Relaxed structures from a DFT study of a Si dangling bond (backed by two Si and one O) near the interface of ZrO2/SiO2 on Si(001)

They can include metastable forms and reference structures, such as a clean host or a free molecule. Learned potentials proposed many of the starting structures, and made any amorphous part.

A periodic cell (H3O130Si122Zr33, charge -1), relaxed in HSE06:
288
Lattice="10.8885 0 0 0 10.8885 0 1.0815 -0.3679 38.1182" pbc="T T T"
O 2.857 2.71 0.16
O 8.323 8.099 0.221
Si 4.033 3.835 0.308
Si 9.462 9.255 0.293
Si 1.599 1.713 0.437
Si 2.006 7.044 0.395
Si 7.201 6.965 0.522
Si 4.104 9.378 0.456
Si 7.506 1.786 0.599
Si 9.173 3.56 0.646
Si 2.826 0.041 1.648
Si 0.244 8.136 1.57
Si 8.479 0.004 1.74
Si 5.67 2.767 1.682
Si 3.026 5.448 1.734
Si 8.303 5.375 1.825
Si 5.634 8.181 1.774
Si 0.104 2.745 1.872
Si 4.269 1.368 3.008
Si 9.782 6.784 3.022
Si 1.527 9.52 3.028
Si 1.559 4.144 3.09
Si 7.032 9.56 3.077
Si 9.783 1.28 3.216
Si 6.922 4.093 3.186
Si 4.339 6.786 3.152
Si 5.627 0.016 4.411
Si 2.926 2.73 4.403
Si 2.911 8.176 4.411
Si 8.403 8.155 4.397
Si 8.349 2.696 4.462
Si 0.211 5.476 4.458
Si 0.253 10.825 4.522
Si 5.641 5.455 4.563
Si 1.604 1.363 5.816
Si 6.979 1.354 5.807
Si 4.247 4.071 5.832
Si 9.731 4.082 5.8
Si 1.561 6.832 5.803
Si 7.056 6.826 5.832
Si 4.282 9.532 5.79
Si 9.732 9.487 5.825
Si 8.359 -0.01 7.14
Si 2.949 0.008 7.187
Si 0.212 2.721 7.16
Si 5.635 2.72 7.166
Si 8.392 5.441 7.193
Si 2.901 5.463 7.159
Si 0.203 8.146 7.189
Si 5.659 8.182 7.165
Si 9.713 1.355 8.503
Si 1.559 4.108 8.524
Si 6.995 4.075 8.527
Si 4.284 6.801 8.513
Si 1.566 9.517 8.524
Si 7.026 9.539 8.532
Si 4.311 1.372 8.554
Si 9.742 6.8 8.571
Si 5.693 0.017 9.897
Si 11.052 -0.03 9.851
Si 8.352 2.708 9.882
Si 2.952 2.777 9.87
Si 5.634 5.439 9.882
Si 11.098 5.437 9.921
Si 2.943 8.169 9.884
Si 8.363 8.173 9.912
Si 1.55 1.373 11.1
Si 9.685 4.082 11.235
Si 6.976 6.804 11.242
Si 4.35 9.526 11.224
Si 7.028 1.357 11.313
Si 4.307 4.106 11.309
Si 1.583 6.816 11.258
Si 9.708 9.534 11.302
Si 2.962 0.08 12.419
Si 11.082 2.671 12.472
Si 8.35 5.484 12.598
Si 11.088 8.153 12.618
Si 8.333 -0.032 12.726
Si 5.681 2.73 12.682
Si 2.942 5.493 12.651
Si 5.677 8.172 12.656
Si 1.447 4.11 13.792
Si 1.662 9.596 13.759
Si 4.264 1.321 13.943
Si 9.787 1.346 13.956
Si 7.034 4.126 14.038
Si 9.789 6.738 13.982
Si 4.249 6.906 14.074
Si 7.011 9.469 14.17
Si 2.598 2.55 15.062
Si 0.564 0.191 15.17
Si 8.763 3.015 15.229
Si 3.282 8.773 15.229
Si 5.094 10.399 15.233
Si 5.869 5.762 15.327
Si 11.054 5.3 15.358
Si 8.275 7.821 15.458
O 1.575 1.392 15.611
O 9.843 4.114 15.746
O 7.061 6.776 15.778
O 3.059 3.305 16.435
O 8.164 2.225 16.546
H 5.366 -0.064 16.637
O 11.213 10.261 16.581
O 2.516 8.683 16.713
O 5.164 5.381 16.752
O 8.911 8.084 16.976
Si 1.294 9.371 17.542
Si 7.88 2.724 18.048
Si 2.592 3.39 17.971
O 6.484 3.538 18.016
O 1.078 3.983 18.144
O 10.023 5.931 18.101
Si 5.322 4.645 18.164
Si 9.798 7.527 18.216
O 11.232 8.271 18.252
O 2.662 1.915 18.617
O 9.235 3.478 18.561
O 3.831 4.21 18.658
Si 10.511 4.501 18.681
O 1.962 10.268 18.723
O 7.517 1.494 19.015
O 5.919 5.583 19.354
Si 2.054 0.766 19.543
O 9.037 7.798 19.67
O 11.441 1.256 19.951
O 6.652 10.112 20.051
Si 7.54 0.571 20.317
O 10.726 4.719 20.273
O 9.119 0.249 20.57
O 2.925 0.598 20.9
Si 6.359 5.205 20.862
Si 10.399 1.03 21.133
O 7.807 4.569 21.165
Si 9.196 8.009 21.266
Zr 5.974 8.814 21.347
O 5.273 4.169 21.514
O 6.334 6.667 21.583
O 7.054 1.244 21.701
O 10.351 8.966 21.702
O 3.248 5.779 21.767
Zr 9.715 4.476 21.864
O 10.033 2.411 21.968
O 4.135 8.251 21.996
O 9.318 6.6 22.122
O 7.838 8.572 22.073
O 2.839 3.173 22.235
Si 3.886 4.383 22.275
O 1.543 7.7 22.262
O 11.083 0.299 22.416
Si 3.011 7.198 22.481
O 5.397 10.28 22.653
Zr 3.117 1.048 22.803
O 11.272 4.811 23.235
Zr 0.689 9.244 23.217
Zr 7.571 6.637 23.389
O 2.59 9.98 23.372
Zr 6.573 0.877 23.592
O 4.862 1.936 23.66
O 1.603 1.837 23.827
O 3.853 4.599 23.932
O 6.46 5.027 23.943
Zr 10.431 1.563 24.038
O 8.845 4.892 24.026
O 8.408 2.012 24.095
O 3.336 7.213 24.147
Zr 1.845 3.847 24.248
O 5.879 7.619 24.152
Zr 4.439 9.214 24.221
Zr 10.415 6.043 24.818
O 11.454 7.852 24.784
O 10.634 10.642 24.844
O 8.71 7.456 24.866
O 6.229 10.175 24.979
Zr 7.508 3.636 25.139
Zr 5.027 5.942 25.101
O 3.712 0.323 25.208
O 10.995 3.083 25.356
O 6.566 1.702 25.613
O 1.367 5.496 25.555
Zr 4.526 2.202 25.809
O 2.708 3.037 25.995
O 5.586 4.025 26.063
Zr 2.135 7.325 26.133
O 3.704 8.772 26.135
O 6.693 6.287 26.457
O 3.747 6.036 26.637
O 8.602 9.779 26.626
O 9.775 6.019 26.701
Zr 6.809 -0.217 26.853
Zr 8.299 7.594 26.873
Zr 10.522 10.436 26.909
O 1.473 0.795 27.004
O 7.986 3.762 27.041
O 1.284 9.142 27.01
Zr 3.032 10.474 27.033
O 9.934 1.474 27.17
Zr 0.938 2.739 27.254
O 4.712 0.914 27.466
O 6.487 8.858 27.694
Zr 6.5 4.925 28.018
O 9.977 7.957 28.13
O 1.891 6.882 28.189
O 7.262 1.155 28.298
O 10.39 3.94 28.325
Zr 8.89 2.504 28.54
O 2.248 3.774 28.451
O 4.911 3.691 28.61
Zr 3.359 5.481 28.637
O 8.029 6.193 28.673
Zr 9.961 5.891 28.871
O 5.203 6.412 28.984
O 2.799 9.691 29.022
O 10.622 10.349 29.014
Zr 0.832 8.531 29.125
Zr 5.601 1.89 29.345
O 0.885 1.892 29.532
Zr 5.78 8.345 29.538
O 7.299 3.468 29.56
O 5.407 10.511 29.811
O 3.724 1.522 30.034
O 11.043 6.971 30.256
O 9.237 1.861 30.43
Zr 2.34 2.976 30.357
O 2.866 5.116 30.519
O 7.384 8.238 30.546
Zr 10.882 0.494 30.747
Zr 3.61 10.374 30.678
O 9.553 4.637 30.935
O 0.919 9.376 31.041
O 4.444 8.503 31.071
O 5.849 2.5 31.417
Zr 7.92 3.254 31.567
O 1.946 0.876 31.773
O 1.068 3.695 31.854
Si 7.712 8.43 32.115
O 3.526 3.409 32.221
Si 10.588 4.505 32.155
O 7.079 4.944 32.267
Zr 11.164 7.9 32.325
O 2.425 7.227 32.431
O 9.176 7.88 32.37
O 9.878 0.097 32.453
O 7.46 9.972 32.501
Zr 2.527 5.197 32.64
Si 4.832 2.609 32.687
O 7.829 1.725 32.808
O 11.24 5.838 32.776
O 6.529 7.602 32.942
O 3.197 9.857 32.874
Si 8.412 0.261 33.11
O 4.247 1.133 33.054
Si 2.737 0.494 33.16
O 4.752 5.966 33.155
Zr 4.074 7.978 33.155
O 9.8 3.61 33.287
Si 6.397 5.956 33.289
O 5.43 3.306 34.034
O 11.18 8.722 34.129
O 1.92 0.796 34.484
O 2.434 5.234 34.596
O 8.268 0.082 34.73
O 7.204 5.847 34.699
Si 10.002 3.445 34.941
O 3.416 7.635 35.003
O 11.523 2.887 35.293
O 8.808 2.508 35.448
O 9.262 7.462 35.441
O 3.492 2.526 35.521
O 9.639 4.912 35.502
Si 1.964 1.943 35.642
Si 5.116 2.787 35.566
Si 2.445 6.474 35.635
Si 10.75 8.143 35.568
O 6.213 1.571 35.699
Si 8.489 6.06 35.682
Si 7.825 1.25 35.755
O 11.829 6.996 35.916
O 5.437 3.78 36.817
O 10.8 9.214 36.812
O 1.883 1.237 37.094
O 2.871 5.904 37.092
O 7.858 6.001 37.172
O 8.159 0.793 37.254
H 10.72 3.606 37.426
H 5.835 9.582 37.363
O 4.103 7.881 38.089

A periodic cell (H7O260Si244Zr66, charge +1), relaxed in HSE06:
577
Lattice="10.8885 10.8885 0 -10.8885 10.8885 0 1.0815 -0.3679 38.1182" pbc="T T T"
O -2.566 8.105 0.242
O -8.032 13.605 0.181
O 2.857 13.606 0.183
O -2.565 18.993 0.244
Si -1.424 9.258 0.289
Si -6.854 14.727 0.302
Si 4.035 14.728 0.303
Si -1.423 20.146 0.29
Si 1.597 1.717 0.431
Si 2.007 7.042 0.388
Si 1.597 12.607 0.433
Si 2.007 17.931 0.389
Si -3.685 6.964 0.517
Si -6.782 9.38 0.454
Si 4.107 9.38 0.455
Si -3.684 17.852 0.519
Si -1.71 3.565 0.642
Si -3.381 12.675 0.593
Si 7.508 12.675 0.593
Si -1.71 14.453 0.643
Si 0.246 8.136 1.568
Si -8.061 10.934 1.645
Si 2.827 10.934 1.646
Si 0.246 19.024 1.569
Si 3.026 5.449 1.734
Si -2.409 10.895 1.737
Si 8.48 10.895 1.738
Si -5.216 13.658 1.68
Si 5.673 13.658 1.681
Si 3.026 16.338 1.735
Si -2.58 5.376 1.825
Si -5.253 8.182 1.772
Si 5.635 8.181 1.773
Si -2.58 16.264 1.828
Si 0.103 2.748 1.873
Si 0.103 13.638 1.876
Si -1.102 6.785 3.018
Si -9.361 9.524 3.022
Si 1.526 9.524 3.021
Si -6.618 12.258 3.001
Si 4.27 12.259 3.002
Si -1.101 17.673 3.021
Si 1.559 4.147 3.086
Si -6.55 6.79 3.148
Si 4.337 6.788 3.147
Si -3.856 9.563 3.071
Si 7.033 9.562 3.072
Si 1.56 15.038 3.089
Si -1.106 1.283 3.213
Si -3.966 4.098 3.18
Si -1.108 12.171 3.213
Si -3.968 14.984 3.181
Si -7.978 8.182 4.409
Si -2.485 8.156 4.393
Si 2.909 8.18 4.407
Si -5.261 10.907 4.408
Si 5.628 10.907 4.408
Si -7.962 13.62 4.4
Si 2.927 13.62 4.401
Si -2.484 19.044 4.395
Si -2.542 2.699 4.458
Si 0.212 5.478 4.46
Si -10.635 10.826 4.517
Si 0.252 10.825 4.517
Si -2.544 13.585 4.458
Si 0.213 16.369 4.466
Si -5.249 5.457 4.558
Si -5.251 16.344 4.558
Si -1.159 4.083 5.794
Si 4.247 4.071 5.828
Si -3.835 6.827 5.825
Si 1.564 6.835 5.802
Si -6.606 9.536 5.785
Si -1.156 9.488 5.82
Si 4.281 9.534 5.782
Si -3.911 12.242 5.806
Si 6.98 12.244 5.804
Si -9.285 12.251 5.808
Si 1.6 12.251 5.807
Si -1.161 14.97 5.792
Si 4.249 14.962 5.828
Si -3.836 17.713 5.824
Si 1.568 17.728 5.808
Si -1.154 20.377 5.82
Si -2.53 10.876 7.14
Si 8.359 10.876 7.138
Si 0.209 2.719 7.153
Si -2.5 5.44 7.186
Si 2.905 5.464 7.16
Si 0.204 8.149 7.189
Si -5.23 8.183 7.161
Si 5.657 8.181 7.157
Si -7.941 10.9 7.184
Si 2.946 10.897 7.18
Si -5.256 13.609 7.167
Si 0.206 13.608 7.152
Si 5.634 13.609 7.165
Si -2.501 16.326 7.185
Si 2.909 16.353 7.163
Si 0.204 19.043 7.195
Si -1.175 1.354 8.499
Si -3.891 4.075 8.523
Si 1.555 4.105 8.514
Si -6.593 6.804 8.519
Si 4.291 6.801 8.514
Si -9.319 9.529 8.53
Si -3.868 9.539 8.529
Si 1.565 9.523 8.522
Si 7.022 9.536 8.523
Si -1.18 12.244 8.5
Si 4.306 12.259 8.545
Si -3.894 14.961 8.525
Si 1.55 14.997 8.509
Si -1.151 6.798 8.561
Si -6.581 12.259 8.553
Si -1.149 17.683 8.557
Si 2.947 2.781 9.868
Si -5.24 5.435 9.894
Si 0.204 5.433 9.911
Si 5.644 5.441 9.889
Si -7.942 8.171 9.886
Si -2.523 8.17 9.907
Si 2.952 8.179 9.881
Si 8.359 8.161 9.895
Si -5.199 10.905 9.9
Si 0.165 10.866 9.853
Si 5.685 10.901 9.888
Si 11.048 10.869 9.865
Si -2.545 13.589 9.885
Si 8.34 13.583 9.881
Si 2.94 13.665 9.853
Si 0.202 16.321 9.911
Si 1.562 1.379 11.117
Si 1.553 12.266 11.101
Si -1.206 4.073 11.225
Si 1.582 6.813 11.236
Si 6.985 6.807 11.249
Si -6.537 9.522 11.225
Si 4.352 9.528 11.228
Si -1.209 14.967 11.228
Si 1.578 17.701 11.244
Si 4.313 4.098 11.302
Si -3.901 6.816 11.258
Si -1.192 9.54 11.289
Si 9.7 9.517 11.28
Si -3.869 12.241 11.319
Si 7.015 12.234 11.308
Si 4.295 14.989 11.287
Si -7.928 10.955 12.435
Si 2.963 10.973 12.425
Si 0.146 2.642 12.491
Si 0.168 13.539 12.467
Si -2.567 5.423 12.621
Si 2.981 5.542 12.632
Si 0.24 8.19 12.59
Si -2.558 16.343 12.608
Si 2.953 16.396 12.635
Si 0.209 19.048 12.606
Si -5.216 8.172 12.673
Si 5.682 8.175 12.661
Si -2.56 10.85 12.735
Si 8.313 10.815 12.702
Si -5.213 13.618 12.697
Si 5.643 13.602 12.662
Si 1.523 14.928 13.744
Si 1.608 4.02 13.752
Si -9.231 9.59 13.774
Si 1.669 9.614 13.779
Si -1.201 6.91 13.957
Si -6.609 12.183 13.951
Si -1.109 12.213 13.965
Si 4.263 12.2 13.96
Si 9.759 12.155 13.952
Si -1.166 17.697 13.964
Si -6.651 6.915 14.082
Si 4.261 6.928 14.093
Si -3.881 15.008 14.069
Si 6.947 14.987 14.055
Si -3.902 9.485 14.185
Si 7.002 9.466 14.186
Si -0.178 5.028 14.76
Si 2.638 2.465 15.137
Si 2.615 13.413 15.11
Si 0.037 16.065 15.104
Si 0.547 0.157 15.2
Si -2.285 2.855 15.186
Si 0.555 11.079 15.197
Si -2.172 13.85 15.237
Si -7.624 8.767 15.257
Si 3.279 8.784 15.251
Si -5.807 10.394 15.276
Si 5.099 10.405 15.257
Si -5.065 5.763 15.364
Si 5.852 5.764 15.365
Si 8.245 7.839 15.511
Si -2.696 7.868 15.539
O 1.531 1.387 15.635
O -1.142 4.026 15.568
O 1.557 12.286 15.632
O -1.056 14.969 15.698
O -3.83 6.742 15.799
O 7.062 6.761 15.806
H 0.82 16.691 16.189
O 3.071 3.287 16.457
O 3.037 14.215 16.455
O 0.32 10.256 16.594
O 8.132 13.03 16.565
O -2.72 13.084 16.569
O 0.312 21.123 16.601
O 2.496 8.666 16.715
H -5.522 10.832 16.671
H 5.376 10.832 16.658
O 2.488 19.539 16.723
O 5.115 5.413 16.772
O 5.105 16.309 16.778
O -1.99 8.108 16.998
O -1.974 18.987 16.993
Si 1.3 9.386 17.571
Si 1.289 20.25 17.582
O -0.773 5.945 17.924
O 6.463 14.443 17.909
O -4.411 14.454 17.939
Si 2.589 3.388 18.003
Si 2.574 14.281 18.006
O -0.855 16.821 18.044
O 1.075 4.017 18.061
Si -3.029 13.621 18.067
Si 7.85 13.625 18.05
O 1.062 14.895 18.125
Si 5.317 4.66 18.181
Si -1.077 7.517 18.224
O 0.347 8.273 18.246
Si 5.306 15.539 18.18
Si -1.101 18.408 18.25
O 0.34 19.143 18.268
O -1.668 3.535 18.435
O -1.666 14.385 18.534
Si -0.379 4.529 18.641
O -8.254 12.807 18.634
O 2.643 12.805 18.626
O 3.824 4.215 18.669
O -8.912 10.274 18.721
O 1.981 10.28 18.726
O 3.82 15.099 18.675
Si -0.392 15.404 18.701
O -3.434 12.422 19.043
O 7.485 12.455 19.07
O -4.943 5.556 19.354
O 5.933 5.579 19.359
Si -8.837 11.648 19.583
Si 2.059 11.657 19.584
O -1.837 7.71 19.661
O -1.87 18.662 19.678
O 0.545 1.238 19.958
O -4.25 10.114 20.048
O 6.634 10.136 20.05
O 0.555 12.134 19.968
O -0.203 4.759 20.215
Si -3.367 11.463 20.331
Si 7.525 11.474 20.344
O -0.179 15.64 20.273
O 9.109 11.149 20.535
O -1.778 11.157 20.517
Si -4.511 5.204 20.88
O -7.959 11.48 20.919
O 2.937 11.485 20.921
Si -4.514 16.106 20.88
Si -0.508 1.028 21.142
O -3.061 4.56 21.146
Si -0.511 11.92 21.139
O -3.068 15.456 21.148
Si -1.672 7.996 21.263
Si -1.691 18.903 21.28
Zr -4.911 8.829 21.381
Zr 5.973 8.839 21.376
O -5.603 15.068 21.516
O 5.286 15.061 21.518
O -4.529 6.674 21.573
O 6.358 6.686 21.579
O -0.496 8.955 21.623
O -3.825 12.119 21.724
O 7.064 12.131 21.734
O -0.509 19.849 21.655
O 3.259 5.776 21.762
O 3.259 16.662 21.764
O -0.856 2.427 21.947
Zr -1.159 4.482 21.876
Zr -1.175 15.368 21.897
O -6.753 8.247 21.951
O 4.136 8.251 21.963
O -0.862 13.312 21.955
O -1.552 6.6 22.128
O -3.019 8.58 22.057
O 7.852 8.602 22.08
O -1.573 17.497 22.131
O 2.862 3.166 22.239
O 2.862 14.054 22.245
Si 3.899 4.385 22.285
O 1.549 7.691 22.254
Si 3.899 15.273 22.288
O 1.549 18.582 22.256
O 0.145 0.29 22.429
O 0.128 11.172 22.428
Si 3.02 7.199 22.474
Si 3.02 18.088 22.471
O -5.508 10.297 22.67
O 5.374 10.303 22.671
Zr -7.743 11.934 22.842
Zr 3.147 11.934 22.845
O 0.398 4.807 23.218
Zr 0.686 9.234 23.203
O 0.392 15.7 23.234
Zr 0.691 20.123 23.213
Zr -3.304 6.651 23.4
O -8.303 9.973 23.369
O 2.576 9.973 23.369
Zr -3.311 17.548 23.412
Zr -4.307 11.767 23.626
Zr 6.581 11.765 23.632
O -6.007 12.843 23.682
O 4.883 12.846 23.687
O 1.604 1.829 23.814
O 1.598 12.716 23.809
O 3.858 4.61 23.936
O -4.415 5.042 23.938
O 3.859 15.5 23.938
O -4.42 15.933 23.94
O -2.029 4.888 24.005
O -2.035 15.784 24.02
Zr -0.455 1.555 24.061
O 3.347 7.224 24.139
O -5 7.639 24.128
O 5.882 7.639 24.144
Zr -0.459 12.442 24.059
O -2.478 12.907 24.099
O 8.416 12.901 24.101
O 3.352 18.115 24.137
Zr -6.453 9.223 24.24
Zr 4.431 9.222 24.24
Zr 1.855 3.842 24.252
Zr 1.852 14.73 24.253
Zr -0.466 6.039 24.823
O 0.57 7.848 24.771
Zr -0.466 16.93 24.833
O 0.574 18.737 24.778
O -2.166 7.458 24.867
O -0.249 10.635 24.852
O 10.644 10.637 24.853
O -2.165 18.351 24.877
O -4.656 10.177 24.993
O 6.23 10.175 24.996
Zr 5.033 5.951 25.104
Zr -3.379 14.531 25.145
Zr 7.515 14.528 25.141
Zr 5.037 16.842 25.1
O -7.176 11.216 25.191
O 3.711 11.216 25.188
O 0.117 3.088 25.354
O 0.117 13.974 25.356
O 1.378 5.496 25.546
O -4.31 12.593 25.632
O 6.581 12.592 25.634
O 1.379 16.384 25.555
Zr -6.35 13.097 25.833
Zr 4.54 13.1 25.834
O 2.714 3.033 25.991
O 2.714 13.918 25.99
Zr 2.136 7.326 26.135
O -7.177 8.774 26.141
O 3.707 8.775 26.14
O -5.299 14.92 26.054
O 5.594 14.921 26.051
Zr 2.141 18.213 26.138
O -4.187 6.289 26.45
O 6.702 6.286 26.453
O 3.75 6.042 26.635
O -2.284 9.778 26.631
O 8.605 9.78 26.635
O 3.756 16.929 26.633
O -1.102 6.017 26.7
O -1.104 16.905 26.709
Zr -2.582 7.596 26.883
Zr 8.305 7.597 26.89
Zr -0.367 10.435 26.918
Zr 10.523 10.435 26.92
Zr -4.079 10.665 26.876
Zr 6.81 10.664 26.877
O 1.477 0.797 27.003
O -2.894 3.765 27.038
O 1.285 9.14 27.008
Zr -7.858 10.475 27.039
Zr 3.029 10.476 27.037
O 1.475 11.684 27.003
O -2.897 14.652 27.043
O 1.287 20.028 27.01
O -0.949 1.477 27.167
O -0.952 12.365 27.167
Zr 0.942 2.739 27.262
Zr 0.941 13.627 27.262
O -6.172 11.788 27.466
O 4.717 11.786 27.464
O -4.39 8.844 27.7
O 6.5 8.842 27.701
Zr -4.382 4.925 28.017
Zr -4.383 15.814 28.023
O -0.906 7.955 28.133
O -0.906 18.844 28.138
O 1.89 6.877 28.186
O 1.899 17.769 28.189
O -0.492 3.94 28.328
O -3.62 12.04 28.309
O 7.269 12.04 28.31
O -0.493 14.827 28.331
O 2.259 3.769 28.45
Zr -1.994 13.391 28.546
Zr 8.896 13.392 28.545
O 2.259 14.657 28.45
Zr 3.361 5.48 28.637
O -5.968 14.565 28.595
O 4.922 14.562 28.589
Zr 3.363 16.367 28.637
O -2.852 6.195 28.669
O -2.855 17.084 28.676
Zr -0.921 5.89 28.878
Zr -0.924 16.776 28.884
O -5.677 6.401 28.984
O 5.208 6.403 28.985
O -8.088 9.693 29.019
O 2.8 9.692 29.017
O -0.262 10.348 29.018
O 10.629 10.348 29.018
Zr 0.837 8.531 29.128
Zr 0.839 19.418 29.129
Zr -5.279 12.778 29.355
Zr 5.609 12.778 29.354
O 0.891 1.892 29.53
Zr -5.1 8.336 29.545
Zr 5.787 8.337 29.547
O 0.891 12.779 29.53
O -3.583 14.359 29.563
O 7.305 14.361 29.561
O -5.476 10.501 29.807
O 5.411 10.501 29.806
O -7.156 12.408 30.038
O 3.732 12.408 30.037
O 0.16 6.972 30.26
O 0.164 17.858 30.262
Zr 2.345 2.972 30.36
O -1.645 12.752 30.435
O 9.244 12.752 30.434
Zr 2.345 13.861 30.36
O 2.871 5.114 30.518
O 2.876 16.001 30.518
O -3.497 8.23 30.553
O 7.391 8.231 30.554
Zr -7.272 10.369 30.677
Zr 3.614 10.369 30.676
Zr 0 11.383 30.752
Zr 10.889 11.383 30.752
O -1.329 4.64 30.936
O -1.329 15.53 30.938
O 0.931 9.377 31.042
O 0.928 20.265 31.043
O -6.443 8.496 31.072
O 4.444 8.497 31.072
O -5.031 13.388 31.421
O 5.856 13.389 31.419
Zr -2.962 14.144 31.572
Zr 7.927 14.144 31.57
O 1.952 0.879 31.775
O 1.953 11.769 31.776
O 1.074 3.696 31.855
O 1.074 14.586 31.854
Si -3.17 8.429 32.121
Si 7.718 8.43 32.122
O 3.533 3.411 32.222
Si -0.293 4.507 32.156
O 3.532 14.298 32.223
Si -0.293 15.397 32.157
O -3.803 4.943 32.272
Zr 0.282 7.901 32.325
O -3.803 15.832 32.274
Zr 0.281 18.789 32.326
O 2.431 7.228 32.436
O -1.705 7.882 32.381
O 2.432 18.116 32.436
O -1.705 18.77 32.381
O -3.424 9.973 32.503
O 7.465 9.973 32.504
O -1.004 10.985 32.456
O 9.884 10.986 32.456
Zr 2.533 5.199 32.639
Zr 2.533 16.087 32.639
Si -6.051 13.498 32.688
Si 4.838 13.498 32.688
O 0.358 5.84 32.779
O -3.052 12.616 32.817
O 7.836 12.617 32.815
O 0.358 16.728 32.782
O -4.355 7.603 32.948
O 6.534 7.604 32.949
O -7.683 9.858 32.873
O 3.205 9.858 32.873
Si -2.47 11.148 33.11
Si 8.418 11.15 33.11
O -6.636 12.026 33.064
O 4.254 12.025 33.065
O 4.756 5.967 33.159
Zr -6.808 7.979 33.156
Zr 4.08 7.98 33.157
Si -8.144 11.383 33.161
Si 2.745 11.384 33.161
O 4.757 16.855 33.158
O -1.083 3.613 33.289
Si -4.488 5.957 33.291
Si 6.4 5.957 33.292
O -1.082 14.5 33.29
O -5.455 14.198 34.037
O 5.434 14.198 34.037
O 0.302 8.72 34.134
O 0.302 19.608 34.135
O 1.927 0.795 34.487
O 1.928 11.685 34.487
O 2.436 5.231 34.599
O 2.437 16.119 34.599
O -3.681 5.846 34.704
O -2.614 10.968 34.733
O 8.275 10.97 34.733
O -3.681 16.735 34.705
Si -0.881 3.446 34.939
Si -0.88 14.334 34.94
O 3.422 7.634 35.01
O 3.423 18.522 35.01
O 0.639 2.888 35.301
O 0.639 13.777 35.302
O 3.497 2.525 35.535
O -1.244 4.91 35.509
O -1.621 7.462 35.453
O -2.07 13.395 35.459
O 3.498 13.414 35.536
O 8.817 13.397 35.459
O -1.244 15.798 35.51
O -1.62 18.35 35.455
Si 1.968 1.944 35.638
Si 2.449 6.473 35.631
Si -0.131 8.14 35.567
Si 1.968 12.833 35.639
Si -5.768 13.675 35.562
Si 5.121 13.676 35.563
Si 2.45 17.361 35.631
Si -0.13 19.028 35.568
Si -2.394 6.058 35.679
O -4.669 12.464 35.706
O 6.22 12.465 35.707
Si -2.393 16.947 35.68
Si -3.058 12.139 35.751
Si 7.83 12.14 35.752
O 0.947 6.997 35.933
O 0.948 17.885 35.932
O -0.085 9.214 36.816
O -5.449 14.669 36.821
O 5.439 14.669 36.822
O -0.084 20.101 36.818
O 1.885 1.239 37.097
O 2.877 5.901 37.093
O 1.885 12.129 37.099
O 2.878 16.789 37.094
O -3.024 5.999 37.176
O -3.023 16.887 37.178
O -2.73 11.681 37.257
O 8.159 11.681 37.257
H -0.147 3.624 37.433
H -5.051 9.587 37.364
H 5.838 9.587 37.366
H -0.147 14.514 37.435
O -6.785 7.884 38.1
O 4.103 7.884 38.1
